Relaxed surfaces of PdAuAg (Cmmm)

Miller indices refer to the conventional cell with roughly a = 12.2 Å, b = 4.0 Å, c = 4.0 Å. A slab's termination, or an adsorbate's site, needn't be the most stable one. Unless it was free, the lattice is the bulk crystal's, which may come from another functional.

A (311) slab (10 Ag, 10 Au and 10 Pd atoms), relaxed in r2SCAN:
30
Lattice="5.6751 0 0 -1.2513 7.4711 0 0 0 23.7388" pbc="T T F"
Au 1.363 0.868 7.221
Pd -0.001 3.325 7.25
Au 2.842 3.331 7.188
Ag 1.451 5.838 7.161
Ag 4.304 5.84 7.173
Pd 4.191 0.883 7.281
Ag 1.367 4.242 9.534
Ag 4.201 4.237 9.531
Pd -0.01 6.726 9.53
Au 2.831 6.726 9.542
Au -0.114 1.729 9.562
Pd 2.719 1.731 9.553
Au 2.611 0.124 11.867
Pd 5.447 0.122 11.869
Ag 1.251 2.629 11.869
Ag 4.089 2.629 11.869
Au -0.108 5.134 11.872
Pd 2.731 5.136 11.87
Ag 1.136 1.016 14.205
Ag 3.977 1.021 14.208
Pd -0.216 3.527 14.185
Au 2.616 3.529 14.177
Pd 1.261 6.003 14.209
Au 4.095 6.003 14.197
Pd 2.504 1.933 16.489
Au 1.14 4.39 16.518
Pd 3.987 4.375 16.458
Au 5.336 1.927 16.551
Ag -0.2 6.891 16.578
Ag 2.622 6.89 16.566

A (111) slab (10 Ag, 10 Au and 10 Pd atoms), relaxed in r2SCAN:
30
Lattice="5.6751 0 0 1.4746 6.3039 0 0 0 27.2871" pbc="T T F"
Au 1.338 1.638 7.32
Pd 4.152 1.643 7.357
Ag 1.341 5.633 8.084
Ag 4.157 5.624 8.063
Pd 2.707 3.359 9.021
Au 5.549 3.375 8.98
Pd 1.228 1.052 9.995
Au 4.066 1.052 9.999
Ag 1.238 5.023 10.87
Ag 4.078 5.019 10.863
Au 2.602 2.709 11.813
Pd 5.44 2.709 11.808
Au 1.133 0.411 12.723
Pd 3.969 0.411 12.718
Ag 1.14 4.391 13.644
Ag 3.977 4.391 13.644
Pd 2.511 2.067 14.569
Au 5.347 2.067 14.564
Pd 2.514 6.073 15.479
Au 5.352 6.073 15.474
Ag 1.042 3.759 16.417
Ag 3.877 3.763 16.424
Au 2.414 1.426 17.288
Pd 5.252 1.427 17.292
Au 2.405 5.407 18.307
Pd 5.247 5.423 18.266
Ag 0.938 3.149 19.203
Ag 3.797 3.158 19.224
Pd 2.328 0.835 19.931
Au 5.142 0.84 19.967
